Relaxed structures: amorphous Ge22Te64Se14

A learned potential made each cell by melting and quenching, and DFT then relaxed it at 0 K.

A cell of the glass, with its volume free (22 Ge, 14 Se and 64 Te atoms), relaxed in r2SCAN+rVV10:
100
Lattice="15.1515 0 0 0 15.1515 0 0 0 15.1515" pbc="T T T"
Te 14.673 5.645 0.1
Ge 12.148 9.272 0.421
Se 10.929 11.323 0.571
Te 11.108 5.365 1.016
Te 5.269 14.119 1.195
Te 10.399 7.865 1.754
Te 14.416 9.518 1.763
Te 7.297 10.689 1.997
Ge 14.862 13.514 1.975
Te 7.38 6.215 2.223
Te 5.716 8.401 2.271
Te 13.824 0.716 2.447
Te 7.725 2.71 2.391
Te 0.538 4.981 2.508
Te 9.753 13.983 2.549
Te 5.012 1.111 2.844
Te 2.434 7.025 2.778
Te 2.711 10.535 3.15
Te 2.016 13.553 3.223
Te 13.541 11.643 3.33
Te 2.033 1.275 3.372
Te 12.067 4.178 3.396
Te 9.948 1.431 3.475
Te 9.093 10.349 4.18
Te 4.46 4.687 4.566
Te 13.089 6.415 4.647
Te 4.842 11.398 4.68
Te 12.664 14.756 4.711
Ge 9.041 12.895 4.81
Ge 0.827 9.754 5.076
Ge 2.34 7.663 5.383
Te 6.201 2.906 5.708
Se 6.966 13.751 5.691
Te 9.25 4.691 5.989
Te 1.391 1.819 6.087
Te 4.728 6.906 6.249
Te 7.737 8.314 6.409
Ge 14.129 0.852 6.539
Ge 11.233 6.311 6.509
Te 0.851 5.834 6.69
Se 1.22 11.566 6.74
Se 12.353 2.447 6.823
Te 10.469 8.876 6.808
Te 10.582 13.308 6.928
Ge 3.609 11.595 6.988
Te 14.12 8.347 7.231
Ge 8.23 14.219 7.674
Te 4.198 13.99 7.897
Se 8.299 1.463 7.982
Te 7.892 6.057 8.071
Te 4.64 3.259 8.266
Ge 1.5 9.127 8.33
Te 13.317 10.768 8.443
Se 3.918 9.768 8.464
Se 14.158 14.575 8.462
Se 0.329 3.029 8.862
Ge 13.063 3.364 8.888
Te 12.192 5.835 9.02
Te 2.043 6.545 9.08
Se 7.796 12.649 9.382
Ge 6.611 2.185 9.568
Ge 0.177 0.909 9.953
Ge 5.658 13.484 10.008
Te 9.681 9.024 10.236
Te 6.038 7.422 10.354
Te 0.021 9.944 10.409
Te 1.236 12.748 10.522
Te 2.51 0.259 10.804
Te 10.264 0.773 10.945
Ge 12.367 2.264 11.05
Te 3.568 3.692 10.99
Se 7.635 3.815 11.065
Te 6.07 0.478 11.403
Te 14.449 5.475 11.424
Se 12.036 12.309 11.356
Ge 5.64 5.115 11.537
Se 5.242 11.944 11.797
Se 14.136 1.007 11.983
Ge 8.035 8.035 12.006
Te 2.752 8.946 12.007
Ge 10.929 10.333 12.113
Ge 2.911 11.552 12.09
Te 12.277 4.34 12.644
Ge 10.965 14.06 12.65
Se 9.105 6.148 13.1
Te 12.562 8.561 13.122
Te 1.634 5.053 13.395
Te 8.555 13.387 13.386
Ge 9.409 11.021 13.897
Te 5.18 6.081 13.963
Te 7.32 9.492 14.068
Te 3.706 14.789 14.063
Te 1.281 9.226 14.412
Te 14.648 13.308 14.52
Te 2.406 11.861 14.667
Te 7.893 2.847 14.771
Ge 7.55 5.461 14.807
Te 12.253 14.944 14.751
Te 3.347 3.448 15.038
Te 1.691 1.199 15.102

A cell of the glass, with its volume free (22 Ge, 14 Se and 64 Te atoms), relaxed in r2SCAN+rVV10:
100
Lattice="15.0247 0 0 0 15.0247 0 0 0 15.0247" pbc="T T T"
Te 4.997 5.909 0.322
Te 4.745 10.425 0.272
Ge 9.272 12.465 0.288
Te 1.541 7.779 0.447
Se 11.054 8.113 0.366
Te 14.499 4.243 0.509
Te 14.789 10.017 0.597
Te 7.333 7.493 0.867
Te 6.083 1.524 1.022
Te 12.63 0.357 1.077
Te 8.871 1.649 1.073
Te 12.311 11.865 1.144
Te 2.493 3.94 1.316
Te 0.078 1.717 1.382
Ge 4.969 12.661 1.546
Te 2.969 14.358 1.509
Ge 3.155 9.187 1.901
Ge 11.106 9.729 2.161
Te 8.629 10.684 2.313
Te 5.236 3.916 2.418
Te 13.045 5.958 2.359
Se 1.971 10.907 3.057
Te 8.809 14.504 3.113
Te 13.373 13.658 3.216
Te 9.057 3.512 3.415
Te 8.159 6.673 3.396
Se 4.221 7.59 3.384
Se 5.677 12.287 3.815
Te 3.421 0.588 3.941
Te 11.863 2.323 3.99
Te 11.871 8.399 4.206
Te 1.644 4.178 4.431
Ge 14.643 5.84 4.415
Te 9.78 12.188 4.561
Ge 3.536 11.65 4.695
Te 0.33 8.307 4.896
Te 6.842 8.584 5.033
Ge 9.512 1.231 5.182
Te 14.154 0.864 5.269
Ge 2.894 7.988 5.349
Te 6.165 0.837 5.779
Te 13.408 11.635 5.843
Te 2.147 13.549 5.814
Se 9.385 4.802 5.876
Ge 11.555 3.944 6.083
Te 5.575 4.717 6.113
Te 9.23 9.47 6.333
Se 13.197 5.656 6.369
Se 3.884 9.944 6.376
Se 10.513 14.07 6.582
Te 4.063 2.45 6.747
Ge 12.898 14.067 6.716
Ge 3.597 6.192 6.927
Te 0.779 11.266 7.124
Te 1.672 4.476 7.336
Se 6.901 12.839 7.334
Se 7.695 1.515 7.808
Te 11.351 2.329 8.154
Ge 8.184 11.048 8.197
Te 0.474 7.204 8.912
Se 4.559 7.231 8.856
Ge 7.792 14.453 8.971
Te 13.558 13.714 9.242
Te 11.557 8.065 9.251
Se 1.828 0.721 9.395
Te 13.644 3.28 9.431
Ge 10.333 14.313 9.547
Se 10.045 11.752 9.627
Te 4.598 11.255 9.707
Te 4.92 3.079 9.915
Te 8.186 5.79 9.941
Ge 14.571 0.913 10.083
Te 6.932 9.807 10.178
Ge 2.67 7.586 10.261
Ge 13.84 8.405 10.471
Te 10.808 5.064 10.612
Ge 2.723 2.23 11.002
Te 6.135 14.338 11.056
Te 14.465 10.757 11.33
Te 2.944 9.955 11.425
Ge 8.319 12.149 11.601
Te 0.963 4.086 11.673
Ge 10.731 7.504 11.857
Te 8.075 1.133 12.082
Te 2.949 5.957 12.311
Ge 7.161 5.61 12.366
Te 10.202 14.184 12.356
Se 14.364 0.955 12.477
Te 11.858 10.754 12.464
Te 5.811 3.36 12.603
Te 13.444 6.922 12.715
Te 2.635 13.544 12.7
Te 10.438 3.268 12.777
Te 5.646 7.677 12.808
Te 14.896 13.62 13.238
Te 3.229 1.08 13.354
Te 8.904 10.398 13.56
Te 9.036 5.299 14.225
Ge 12.873 9.039 14.165
Te 6.724 13.604 14.891

A cell of the glass, with its volume free (22 Ge, 14 Se and 64 Te atoms), relaxed in r2SCAN+rVV10:
100
Lattice="15.0247 0 0 0 15.0247 0 0 0 15.0247" pbc="T T T"
Te 14.828 10.543 0.006
Se 14.617 6.182 0.185
Ge 3.434 3.589 0.326
Ge 13.483 8.289 0.349
Te 9.063 9.167 0.322
Ge 2.33 9.857 0.258
Te 6.004 3.275 0.393
Te 9.436 2.786 0.816
Te 3.49 12.089 0.847
Ge 1.876 6.285 0.859
Ge 8.745 6.588 0.911
Te 14.565 2.527 1.147
Te 6.132 6.177 1.259
Se 11.803 11.656 1.769
Se 2.697 8.225 1.941
Se 2.473 4.516 2.335
Te 7.474 12.864 2.332
Te 9.538 14.961 2.358
Te 12.973 4.295 2.543
Ge 10.399 9.833 2.466
Te 12.125 7.879 2.606
Te 9.538 6.035 3.36
Se 4.578 14.776 3.357
Se 13.18 14.354 3.486
Te 5.107 11.229 3.644
Ge 13.167 12.007 3.747
Te 6.937 5.056 3.811
Se 1.433 1.278 3.931
Te 6.615 8.932 3.881
Se 0.279 10.969 4.021
Te 11.583 2.748 4.355
Ge 6.665 14.211 4.374
Te 8.323 1.158 4.715
Te 9.032 9.969 4.725
Te 14.599 6.991 4.772
Ge 14.662 0.257 5.13
Ge 3.405 0.786 5.142
Se 4.976 2.644 5.197
Ge 14.191 9.482 5.602
Te 2.164 6.914 5.733
Te 11.981 10.917 5.775
Te 13.34 2.115 6.34
Te 6.293 12.678 6.468
Te 11.495 7.106 6.672
Te 10.05 14.538 6.745
Te 5.387 6.514 6.778
Te 3.117 13.822 6.962
Ge 4.647 4.012 7.124
Te 8.541 4.454 7.136
Te 0.298 13.961 7.255
Se 14.89 9.484 7.896
Se 2.524 3.481 8.012
Ge 1.601 5.735 8.024
Te 3.799 10.227 8.04
Te 9.401 7.818 8.281
Te 7.808 14.221 8.341
Te 10.405 2.843 8.574
Te 14.048 5.347 8.573
Te 6.619 3.274 8.75
Ge 13.025 8.17 8.8
Te 11.784 13.331 8.838
Ge 3.739 0.597 9.181
Ge 5.096 7.02 9.375
Te 10.922 9.91 9.358
Te 14.807 2.838 9.644
Te 5.995 9.507 9.574
Te 2.075 11.262 9.981
Te 2.617 6.876 10.149
Te 11.124 4.905 10.282
Te 5.283 13.782 10.536
Te 1.441 0.031 10.592
Te 12.171 0.876 10.588
Te 13.814 11.669 10.653
Te 6.544 5.434 10.954
Ge 10.448 13.945 11.189
Se 4.395 2.653 11.556
Te 8.378 8.319 11.648
Te 8.259 1.715 11.704
Te 14.336 7.772 11.662
Te 8.318 11.201 11.948
Ge 4.101 11.321 12.038
Ge 5.84 0.795 12.088
Te 0.607 3.875 12.065
Ge 2.229 1.873 12.231
Ge 0.625 10.116 12.175
Te 11.735 3.036 12.453
Te 12.344 12.54 12.835
Te 6.187 7.47 13.105
Se 2.941 9.104 13.106
Te 12.042 8.317 13.172
Te 2.435 12.977 13.388
Te 6.324 11.398 13.789
Se 3.012 5.491 13.928
Te 14.255 14.37 13.89
Te 9.663 5.014 14.043
Ge 8.469 0.965 14.187
Te 9.931 13.896 14.559
Te 5.89 0.321 14.693
Te 2.382 1.209 14.768
Te 12.356 1.125 14.972

A cell of the glass, with its volume free (22 Ge, 14 Se and 64 Te atoms), relaxed in r2SCAN+rVV10:
100
Lattice="15.2113 0 0 0 15.2113 0 0 0 15.2113" pbc="T T T"
Ge 11.756 4.959 0.047
Te 0.991 2.374 0.205
Se 9.396 5.45 0.228
Te 3.311 5.775 0.257
Te 10.635 9.917 1.038
Ge 2.561 0.495 1.191
Ge 8.497 11.382 1.178
Te 12.056 14.024 1.277
Te 6.47 9.703 1.375
Te 1.121 13.521 1.425
Te 8.733 1.47 1.455
Te 1.902 9.665 1.821
Te 1.654 4.307 1.964
Se 12.852 5.473 2.003
Ge 8.92 4.052 2.109
Ge 11.425 1.56 2.186
Te 3.703 7.63 2.272
Ge 14.272 14.537 2.645
Se 13.736 10.855 2.784
Ge 5.866 15.022 2.917
Te 6.605 4.708 3.063
Se 8.51 12.903 3.054
Se 14.302 1.651 3.281
Ge 10.844 13.277 3.525
Te 3.489 1.236 3.569
Te 11.021 4.258 3.74
Te 10.318 9.112 3.666
Ge 0.201 9.477 3.78
Te 4.7 12.523 3.772
Se 14.955 7.213 4.347
Ge 11.86 11.108 4.341
Ge 2.43 13.982 4.487
Se 14.149 13.646 4.848
Te 6.738 9.227 4.938
Te 10.682 0.302 4.97
Ge 13.324 0.664 5.282
Te 6.941 0.476 5.442
Te 7.752 5.85 5.399
Te 3.662 6.142 5.361
Te 4.125 8.834 5.747
Se 0.685 10.334 5.953
Ge 5.679 13.508 6.022
Te 9.224 3.661 6.187
Te 5.108 2.821 6.514
Ge 14.824 8.263 6.512
Te 12.802 5.281 6.557
Te 1.304 3.42 6.863
Te 12.242 8.34 6.946
Te 12.13 11.164 6.893
Se 3.58 14.446 6.971
Te 8.408 8.44 7.197
Te 7.094 11.78 7.322
Te 14.213 1.788 7.444
Te 3.941 5.041 7.868
Se 0.292 13.577 7.894
Ge 14.964 5.189 8.017
Se 0.866 7.283 8.272
Te 11.755 13.971 8.549
Se 2.986 10.865 8.761
Ge 2.437 13.165 8.76
Te 8.295 13.807 8.816
Te 7.014 2.556 8.935
Te 11.353 1.544 8.965
Te 5.963 7.882 8.986
Te 11.428 4.709 9.077
Te 2.786 1.536 9.402
Te 6.109 0.069 9.735
Te 10.008 7.638 9.722
Ge 13.998 13.257 9.725
Te 14.018 4.488 10.348
Te 14.12 10.697 10.257
Te 9.515 10.287 10.45
Ge 9.258 2.13 10.541
Te 7.727 6.245 10.61
Ge 3.89 10.533 10.925
Te 2.826 14.415 11.021
Se 6.006 11.629 11.052
Te 3.959 7.981 11.157
Te 1.596 3.111 11.307
Te 10.053 4.331 11.78
Te 3.879 4.686 11.826
Te 14.516 14.533 11.939
Te 5.801 2.811 12.343
Te 8.822 0.443 12.459
Ge 12.909 11.054 12.542
Se 2.42 11.597 12.497
Te 12.066 13.518 12.691
Te 10.648 9.794 12.892
Te 0.761 8.59 12.958
Te 12.611 6.458 13.334
Ge 6.272 11.131 13.342
Ge 9.335 2.543 14.073
Te 7.025 8.733 14.059
Te 0.045 6.228 14.19
Te 7.987 12.861 14.293
Te 14.457 10.294 14.508
Te 12.031 2.407 14.648
Te 3.942 11.324 14.603
Te 4.645 14.966 14.991
Te 5.417 2.443 15.076

A cell of the glass, with its volume free (22 Ge, 14 Se and 64 Te atoms), relaxed in r2SCAN+rVV10:
100
Lattice="15.1505 0 0 0 15.1505 0 0 0 15.1505" pbc="T T T"
Ge 5.27 1.097 0.069
Te 14.813 12.921 0.192
Se 3.205 11.85 0.525
Te 9.656 12.934 0.488
Ge 2.38 4.244 0.638
Se 1.098 6.422 0.595
Ge 3.274 7.336 0.603
Se 2.999 0.729 0.677
Se 4.609 5.405 0.658
Se 6.571 10.216 0.912
Te 10.752 7.154 0.967
Te 11.121 0.165 1.13
Te 0.988 10.748 1.262
Ge 4.509 10.566 2.027
Te 6.429 2.214 2.091
Te 12.479 2.76 2.108
Se 15.055 14.338 2.39
Te 9.939 4.379 2.511
Te 7.755 6.554 2.559
Se 3.49 8.502 2.658
Ge 12.758 14.218 2.923
Ge 9.532 12.672 3.039
Te 14.607 5.728 3.248
Te 0.881 2.607 3.275
Te 13.487 8.434 3.272
Te 11.96 11.756 3.426
Se 8.03 10.968 3.601
Te 4.821 1.077 4.096
Se 4.49 11.656 4.118
Ge 3.254 3.503 4.167
Te 9.304 14.965 4.347
Te 9.606 7.426 4.481
Te 6.168 5.186 4.712
Ge 2.272 10.698 4.683
Te 12.543 0.493 5.162
Te 1.695 6.278 5.253
Te 0.154 0.958 5.441
Te 13.096 4.714 5.376
Te 14.178 12.034 5.737
Te 13.988 9.278 5.892
Ge 7.651 11.1 5.966
Te 6.089 9.059 6.102
Ge 8.147 6.08 6.157
Ge 6.199 1.427 6.498
Ge 3.139 2.829 6.604
Se 6.453 13.071 6.596
Te 1.715 12.51 6.653
Ge 8.676 13.918 6.699
Se 9.276 4.065 6.767
Ge 14.969 5.524 7.018
Te 9.854 11.652 7.289
Te 3.873 0.448 7.417
Te 5.441 3.903 7.392
Te 2.239 9.721 7.465
Te 3.437 6.888 7.553
Te 11.538 7.272 7.566
Te 7.382 7.64 8.112
Te 8.577 0.845 8.27
Te 1.146 3.387 8.275
Ge 10.436 5.077 8.582
Te 14.371 15.103 8.629
Te 12.197 3.169 8.991
Te 13.16 12.598 8.97
Ge 2.093 5.625 9.391
Te 4.144 10.171 9.577
Te 14.883 6.835 9.659
Te 11.664 9.083 9.714
Te 8.593 5.451 10.35
Te 2.444 12.303 10.357
Te 10.293 0.254 10.523
Te 9.191 9.705 10.681
Se 5.183 14.495 10.921
Te 13.731 4.229 11.039
Te 0.765 14.995 11.03
Te 3.587 5.568 11.452
Te 8.972 13.228 11.611
Te 12.689 12.728 11.733
Te 3.187 1.469 11.762
Te 7.957 2.049 12.058
Te 5.988 11.066 12.076
Te 10.692 6.014 12.178
Te 0.559 7.399 12.388
Te 14.906 11.22 12.402
Ge 7.047 14.79 12.385
Ge 3.977 12.968 12.523
Ge 9.35 8.181 12.837
Te 1.793 3.774 12.904
Te 12.93 1.983 12.952
Te 13.54 8.866 13.238
Te 5.545 2.882 13.28
Te 7.068 7.131 13.538
Se 3.445 8.705 13.835
Ge 1.874 14.822 13.858
Ge 5.73 9.322 13.988
Te 0.038 1.804 14.603
Te 12.835 6.002 14.63
Se 6.369 14.237 14.603
Te 10.42 9.591 14.762
Ge 11.78 3.542 14.866
Te 9.154 3.388 15.137

A cell of the glass, with its volume free (22 Ge, 14 Se and 64 Te atoms), relaxed in r2SCAN+rVV10:
100
Lattice="15.1269 0 0 0 15.1269 0 0 0 15.1269" pbc="T T T"
Te 1.38 3.596 0.021
Se 12.928 1.881 0.123
Ge 8.615 13.277 0.068
Te 6.194 12.216 0.517
Ge 5.047 5.874 0.562
Se 10.168 4.154 0.8
Te 14.217 9.564 0.798
Te 13.941 13.763 1.08
Se 9.944 12.293 1.74
Te 7.378 6.132 1.762
Te 1.442 7.819 1.811
Te 13.556 5.672 2.134
Te 0.58 11.857 2.142
Ge 6.88 0.708 2.243
Te 3.266 5.548 2.39
Te 6.774 8.702 2.457
Te 4.853 2.336 2.616
Ge 11.159 4.768 2.815
Te 6.189 13.399 3.012
Te 10.701 8.539 3.102
Se 8.824 1.456 3.42
Te 0.745 1.777 3.414
Te 12.441 14.059 3.367
Te 2.654 9.666 3.459
Ge 14.26 3.774 3.946
Te 11.873 2.512 4.045
Te 1.711 13.751 4.117
Te 13.267 8.793 4.156
Te 10.07 6.313 4.61
Ge 14.59 14.991 4.613
Te 5.597 7.588 4.868
Te 4.583 0.978 5.057
Te 12.986 11.244 5.368
Se 6.911 4.276 5.484
Ge 8.26 2.279 5.584
Se 3.143 4.696 5.656
Te 1.345 8.758 5.774
Te 14.464 5.211 6.089
Te 4.337 11.635 6.112
Ge 4.942 3.253 6.31
Te 10.538 3.36 6.406
Te 8.831 11.786 6.369
Te 10.776 13.735 6.598
Te 6.108 9.517 6.699
Te 7.339 0.409 7.149
Te 13.854 0.587 7.054
Ge 1.402 4.106 7.183
Ge 2.317 10.554 7.42
Se 10.731 8.433 7.613
Te 1.167 1.6 7.923
Ge 13.588 10.869 7.918
Te 0.583 12.493 8.017
Se 8.69 5.035 8.359
Ge 9.733 10.446 8.444
Te 3.653 6.992 8.523
Te 3.714 14.516 8.481
Te 9.597 0.106 8.707
Se 14.474 8.778 8.735
Te 4.814 2.871 8.883
Te 1.311 5.698 9.286
Ge 12.333 7.966 9.303
Se 12.327 5.62 9.431
Te 5.65 12.763 9.489
Te 11.706 11.75 9.621
Ge 7.004 4.098 9.82
Te 2.99 9.481 9.75
Te 12.48 1.959 10.119
Te 7.853 9.659 10.093
Ge 10.054 5.691 10.233
Ge 4.146 5.304 10.767
Te 1.549 11.946 10.936
Te 2.303 14.856 11.03
Te 8.145 2.172 11.208
Se 6.486 5.841 11.322
Ge 9.292 7.856 11.342
Se 3.259 2.435 11.68
Te 14.418 3.303 11.665
Te 11.687 9.068 11.687
Te 6.438 14.199 11.677
Te 13.636 13.566 11.906
Te 11.506 0.164 11.982
Te 9.898 4.053 12.274
Te 2.899 6.758 12.66
Ge 4.123 13.907 12.833
Te 14.769 6.691 12.89
Te 15.09 9.428 13.295
Te 3.161 11.548 13.308
Se 9.739 12.561 13.267
Te 12.001 6.733 13.371
Te 0.584 14.588 13.645
Te 8.678 7.089 13.821
Ge 14.87 1.987 13.876
Ge 3.487 2.566 14.006
Te 4.724 8.032 14.238
Se 5.508 3.735 14.62
Te 7.931 9.613 14.716
Ge 12.464 4.262 14.938
Ge 10.506 10.778 14.921
Te 3.711 0.158 15.028
Te 8.055 0.694 15.041
